Relaxed crystal structures

AgAlSeS (I212121), relaxed in r2SCAN+D4:
{"group": "I2_12_12_1", "cell": {"a": 5.945, "b": 5.734, "c": 10.577}, "sites": [["Ag", "4c", 0, 0.25, 0.356], ["Al", "4c", 0, 0.25, 0.8716], ["S", "4a", 0.3011, 0, 0.25], ["Se", "4b", 0.25, 0.4711, 0]]}

B2SeS (P2/m), relaxed in r2SCAN+D4:
{"group": "P2/m", "cell": {"a": 5.45, "b": 3.15, "c": 7.224, "beta": 103.79}, "sites": [["B", "2m", 0.0307, 0, 0.1202], ["B", "2n", 0.5447, 0.5, 0.1202], ["S", "2m", 0.7424, 0, 0.2338], ["Se", "2n", 0.2459, 0.5, 0.2566]]}

B2SeS (C2/m), relaxed in r2SCAN+D4:
{"group": "C2/m", "cell": {"a": 14.19, "b": 3.15, "c": 5.451, "beta": 96.58}, "sites": [["B", "4i", 0.0599, 0, 0.0251], ["B", "4i", 0.5598, 0, 0.511], ["S", "4i", 0.1165, 0, 0.3664], ["Se", "4i", 0.6276, 0, 0.8728]]}

B2SeS (R-3m), relaxed in r2SCAN+D4:
{"group": "R-3m", "cell": {"a": 3.154, "c": 41.89}, "sites": [["B", "6c", 0, 0, 0.0202], ["B", "6c", 0, 0, 0.4799], ["S", "6c", 0, 0, 0.3729], ["Se", "6c", 0, 0, 0.1241]]}

Al2SeS (P2/m), relaxed in r2SCAN+D4:
{"group": "P2/m", "cell": {"a": 6.34, "b": 3.667, "c": 8.379, "beta": 103.87}, "sites": [["Al", "2m", 0.0457, 0, 0.158], ["Al", "2n", 0.5538, 0.5, 0.158], ["S", "2m", 0.7552, 0, 0.2804], ["Se", "2n", 0.2619, 0.5, 0.303]]}

Sc2SeS2 (C2/m), relaxed in r2SCAN+D4:
{"group": "C2/m", "cell": {"a": 6.519, "b": 11.109, "c": 6.516, "beta": 111.41}, "sites": [["Sc", "2b", 0, 0.5, 0], ["Sc", "2c", 0, 0, 0.5], ["Sc", "4h", 0, 0.6711, 0.5], ["Se", "4i", 0.2444, 0, 0.2388], ["S", "8j", 0.2419, 0.3383, 0.2651]]}
